Relaxed structures: Fm-3m VN(100) on Fm-3m Cs2PbCl6(100)

13 cells of VN(100) on 2 of Cs2PbCl6(100), with [05-1] along [001]; the film is strained by −0.7% and −0.7% in the plane and +0.6% along its normal. The learned potential PET-MAD placed the film on the substrate, for up to three pairs of terminations. DFT then relaxed up to 6 Å on each side of the interface, with the rest of the substrate held and the rest of the film rigid, and the same atoms of each slab alone.

The interface (48 Cl, 16 Cs, 78 N, 8 Pb and 78 V atoms), relaxed in r2SCAN+rVV10:
228
Lattice="7.3373 7.3373 0 -7.3373 7.3373 0 0 0 48" pbc="T T F"
Cl -3.671 10.999 6.895
Cl 3.666 10.999 6.895
Cs -3.676 7.33 7.198
Cs 3.661 7.33 7.198
Cl -5.453 5.463 9.473
Cl -1.884 5.464 9.47
Cl 1.885 5.463 9.473
Cl 5.454 5.464 9.47
Cl -5.452 9.199 9.475
Cl -1.885 9.195 9.473
Cl 1.885 9.199 9.475
Cl 5.452 9.195 9.473
Pb -3.667 11 9.458
Pb 3.671 11 9.458
Cl -3.664 3.666 11.999
Cl -3.664 11.004 11.999
Cs 0.005 3.665 12.066
Cs -3.665 7.333 12.133
Cs 3.672 7.333 12.133
Cs 0.005 11.002 12.066
Cl -0.002 7.334 12.168
Cl 7.335 7.334 12.168
Pb 0 0 14.712
Cl -1.799 1.799 14.712
Cl 1.799 1.799 14.712
Cl -5.538 5.538 14.712
Cl -1.799 5.538 14.712
Cl 1.799 5.538 14.712
Cl 5.538 5.538 14.712
Pb 0 7.337 14.712
Cl -1.799 9.136 14.712
Cl 1.799 9.136 14.712
Cl 0 0 17.256
Cs 0 3.669 17.306
Cs -3.669 7.337 17.306
Cl 0 7.337 17.256
Cs 3.669 7.337 17.306
Cs 0 11.006 17.306
Cl -3.669 3.669 17.356
Cl 3.669 3.669 17.356
Cl -1.87 1.87 19.9
Cl 1.87 1.87 19.9
Pb -3.669 3.669 19.9
Pb 3.669 3.669 19.9
Cl -5.468 5.468 19.9
Cl -1.87 5.468 19.9
Cl 1.87 5.468 19.9
Cl 5.468 5.468 19.9
Cl -1.87 9.207 19.9
Cl 1.87 9.207 19.9
Cs 0.006 3.613 22.433
Cl -0.022 7.364 22.392
Cl -3.664 10.996 22.447
Cl 3.654 11.016 22.446
Cl -7.299 7.315 22.475
Cs -3.734 7.336 22.542
Cs 3.726 7.338 22.499
Cs 0 11.061 22.473
Pb 0.014 7.296 24.889
Cl -1.898 1.953 24.989
Cl 1.813 5.496 25.034
Pb 7.294 7.372 25.045
Cl -1.835 5.545 25.127
Cl 5.414 5.461 25.128
Cl -1.833 9.051 25.203
Cl 1.812 9.092 25.166
Cl -5.428 9.204 25.23
Cl -5.453 5.499 25.289
Cs -0.047 3.661 27.168
Cs -0.065 11.006 27.153
Cl 0.472 7.019 28.161
Cl 6.334 7.828 28.187
N -3.378 4.669 30.343
N 2.896 2.988 30.38
N -0.561 5.146 30.45
N -3.934 7.483 30.393
N -1.635 10.797 30.368
N 1.159 11.467 30.36
N 0.04 2.4 30.534
N 2.318 5.802 30.486
N 5.084 6.301 30.471
N -6.705 6.882 30.542
V 6.257 7.827 30.548
N -1.152 8.049 30.533
N 1.689 8.654 30.499
N 4.518 9.184 30.483
V 0.433 6.839 30.553
V -1.726 3.535 30.701
V 1.275 4.086 30.694
V 4.102 4.653 30.672
V -5.019 5.829 30.689
V -2.284 6.315 30.671
V 3.299 7.6 30.688
V -5.57 8.674 30.711
V -2.837 9.135 30.677
V 0.093 9.77 30.714
V 2.833 10.4 30.662
V -0.549 12.468 30.7
V 0.125 2.367 32.495
V 2.763 2.917 32.493
V -3.38 4.577 32.465
V -0.58 5.355 32.5
V 2.18 5.689 32.459
V 5.203 6.377 32.535
V -3.892 7.497 32.498
V -1.055 7.901 32.548
V 1.784 8.644 32.54
V 4.493 9.139 32.496
V -1.711 10.947 32.477
V 1.185 11.327 32.478
V 0.433 14.236 32.542
N -1.646 3.515 32.62
N 3.936 4.661 32.604
N -5.071 5.769 32.607
N -2.309 6.308 32.623
N 0.657 6.93 32.633
N 3.408 7.407 32.63
N 6.201 8.11 32.627
N -2.783 9.184 32.599
N -0.014 9.701 32.641
N 2.866 10.288 32.636
N -0.499 12.498 32.644
N 1.077 4.081 32.659
N -5.618 8.516 32.669
N -3.354 4.614 34.637
N -3.871 7.506 34.639
N -1.731 10.924 34.626
N 1.179 11.402 34.648
N 0.071 2.329 34.665
N 2.838 2.938 34.667
N -0.57 5.227 34.655
N 2.23 5.702 34.65
N 5.124 6.36 34.661
N -6.796 6.866 34.671
N -1.089 7.976 34.667
N 1.704 8.641 34.67
N 4.483 9.142 34.665
V -1.607 3.443 34.801
V 1.017 3.995 34.813
V 3.89 4.761 34.809
V -5.026 5.841 34.798
V -2.342 6.296 34.806
V 0.726 6.909 34.786
V 3.331 7.38 34.8
V 6.188 8.157 34.779
V -5.554 8.434 34.805
V -2.661 9.241 34.808
V -0.106 9.748 34.801
V 2.87 10.327 34.82
V -0.505 12.437 34.808
V 0.018 2.383 36.754
V 2.84 2.948 36.754
N -1.676 3.512 36.754
N 1.146 4.077 36.754
V -3.369 4.641 36.754
N 3.969 4.641 36.754
V -0.547 5.205 36.754
N -5.062 5.77 36.754
V 2.275 5.77 36.754
N -2.24 6.334 36.754
V 5.097 6.334 36.754
V -6.755 6.899 36.754
N 0.582 6.899 36.754
V -3.933 7.463 36.754
N 3.404 7.463 36.754
V -1.111 8.027 36.754
N 6.226 8.027 36.754
N -5.626 8.592 36.754
V 1.711 8.592 36.754
N -2.804 9.156 36.754
V 4.533 9.156 36.754
N 0.018 9.721 36.754
N 2.84 10.285 36.754
V -1.675 10.85 36.754
V 1.146 11.414 36.754
N -0.547 12.543 36.754
N 0.021 2.38 38.792
N 2.843 2.945 38.792
N -3.366 4.638 38.792
N -0.544 5.202 38.792
N 2.278 5.767 38.792
N 5.1 6.331 38.792
N -6.752 6.895 38.792
N -3.93 7.46 38.792
N -1.108 8.024 38.792
N 1.714 8.589 38.792
N 4.536 9.153 38.792
N -1.673 10.846 38.792
N 1.149 11.411 38.792
V -1.674 3.508 38.914
V 1.148 4.072 38.914
V 3.97 4.636 38.914
V -5.061 5.765 38.914
V -2.239 6.33 38.914
V 0.583 6.894 38.914
V 3.405 7.458 38.914
V 6.228 8.023 38.914
V -5.625 8.587 38.914
V -2.803 9.152 38.914
V 0.019 9.716 38.914
V 2.841 10.28 38.914
V -0.545 12.538 38.914
V 0.016 2.383 40.716
V 2.838 2.948 40.716
V -3.37 4.641 40.716
V -0.548 5.205 40.716
V 2.274 5.77 40.716
V 5.096 6.334 40.716
V -6.757 6.898 40.716
V -3.935 7.463 40.716
V -1.113 8.027 40.716
V 1.709 8.592 40.716
V 4.532 9.156 40.716
V -1.677 10.849 40.716
V 1.145 11.414 40.716
N -1.673 3.513 40.972
N 1.149 4.078 40.972
N 3.971 4.642 40.972
N -5.06 5.771 40.972
N -2.238 6.335 40.972
N 0.584 6.9 40.972
N 3.406 7.464 40.972
N 6.229 8.028 40.972
N -5.624 8.593 40.972
N -2.802 9.157 40.972
N 0.02 9.722 40.972
N 2.842 10.286 40.972
N -0.544 12.544 40.972

The strained slab of Fm-3m VN(100) alone (78 N and 78 V atoms), relaxed in r2SCAN+rVV10:
156
Lattice="7.3373 7.3373 0 -7.3373 7.3373 0 0 0 24" pbc="T T F"
N -0.065 2.205 6.722
N 2.761 2.793 6.748
N -3.443 4.469 6.738
N -0.632 5.051 6.74
N 5 6.173 6.704
N -1.189 7.86 6.69
N 1.658 8.435 6.706
N 4.449 8.989 6.727
N -1.743 10.676 6.683
N 1.057 11.259 6.729
N 2.184 5.604 6.783
N -4.017 7.295 6.774
N 0.497 14.073 6.789
V -1.729 3.313 7.011
V 1.017 3.921 7.019
V 3.917 4.455 7.004
V -5.145 5.569 7.021
V -2.308 6.151 7.004
V 0.513 6.81 6.997
V 3.335 7.279 7.011
V 6.126 7.861 7.018
V -5.704 8.475 7.024
V -2.855 8.97 6.978
V -0.035 9.555 6.99
V 2.761 10.124 6.995
V -0.693 12.403 6.991
V -0.545 5.023 8.809
V 5.08 6.151 8.842
V -1.218 7.881 8.807
V 1.614 8.322 8.834
V 4.473 9.077 8.826
V -4.515 10.058 8.824
V -1.804 10.688 8.782
V 1.129 11.311 8.812
V -0.108 2.231 8.873
V -3.506 4.433 8.862
N 3.857 4.497 8.931
V 2.123 5.661 8.877
N -2.312 6.149 8.914
N 0.44 6.741 8.948
N 3.367 7.304 8.931
V -4.004 7.381 8.866
N -2.843 8.993 8.931
N -0.043 9.578 8.906
N 2.722 10.07 8.921
N -0.625 12.322 8.928
V 0.481 14.002 8.863
N -1.751 3.405 8.954
N 1.115 3.875 8.952
N -5.105 5.654 8.969
N 6.142 7.869 8.952
N -5.745 8.424 8.953
N -0.523 5.003 10.94
N 1.617 8.373 10.949
N 4.433 9.127 10.942
N -4.595 10.008 10.938
N -1.767 10.706 10.94
N 1.136 11.289 10.942
N -0.067 2.205 11.003
N -3.494 4.505 10.967
N 2.199 5.685 10.965
N 5.019 6.078 10.952
N -3.894 7.316 10.955
N -1.212 7.907 10.951
N 0.362 14.048 10.957
V -1.739 3.518 11.097
V 1.269 3.892 11.082
V 3.749 4.411 11.09
V -5.179 5.832 11.096
V -2.213 6.09 11.081
V 0.377 6.715 11.099
V 3.498 7.365 11.085
V 5.933 7.861 11.092
V -5.702 8.201 11.078
V -2.88 9.106 11.108
V -0.007 9.612 11.079
V 2.654 10.079 11.084
V -0.562 12.237 11.092
V -0.059 2.22 13.035
V 2.763 2.784 13.035
N -1.752 3.349 13.035
N 1.07 3.913 13.035
V -3.446 4.478 13.035
N 3.892 4.478 13.035
V -0.623 5.042 13.035
N -5.139 5.606 13.035
V 2.199 5.607 13.035
N -2.317 6.171 13.035
V 5.021 6.171 13.035
N 0.505 6.735 13.035
V -4.01 7.3 13.035
N 3.327 7.3 13.035
V -1.188 7.864 13.035
N 6.149 7.864 13.035
N -5.703 8.428 13.035
V 1.634 8.428 13.035
N -2.881 8.993 13.035
V 4.456 8.993 13.035
N -0.059 9.557 13.035
N 2.763 10.122 13.035
V -1.752 10.686 13.035
V 1.07 11.251 13.035
N -0.623 12.379 13.035
V 0.505 14.073 13.035
N -0.056 2.217 15.073
N 2.766 2.781 15.073
N -3.442 4.474 15.073
N -0.62 5.039 15.073
N 2.202 5.603 15.073
N 5.024 6.168 15.073
N -4.007 7.296 15.073
N -1.185 7.861 15.073
N 1.637 8.425 15.073
N 4.459 8.99 15.073
N -1.749 10.683 15.073
N 1.073 11.247 15.073
N 0.508 14.069 15.073
V -1.751 3.344 15.196
V 1.071 3.909 15.196
V 3.893 4.473 15.196
V -5.137 5.602 15.196
V -2.315 6.166 15.196
V 0.507 6.731 15.196
V 3.329 7.295 15.196
V 6.151 7.86 15.196
V -5.702 8.424 15.196
V -2.88 8.988 15.196
V -0.058 9.553 15.196
V 2.764 10.117 15.196
V -0.622 12.375 15.196
V -0.061 2.22 16.998
V 2.762 2.784 16.998
V -3.447 4.478 16.998
V -0.625 5.042 16.998
V 2.197 5.606 16.998
V 5.019 6.171 16.998
V -4.011 7.3 16.998
V -1.189 7.864 16.998
V 1.633 8.428 16.998
V 4.455 8.993 16.998
V -1.754 10.686 16.998
V 1.068 11.251 16.998
V 0.504 14.072 16.998
N -1.75 3.35 17.254
N 1.072 3.914 17.254
N 3.894 4.479 17.254
N -5.136 5.607 17.254
N -2.314 6.172 17.254
N 0.508 6.736 17.254
N 3.33 7.301 17.254
N 6.152 7.865 17.254
N -5.701 8.43 17.254
N -2.879 8.994 17.254
N -0.057 9.558 17.254
N 2.765 10.123 17.254
N -0.621 12.38 17.254
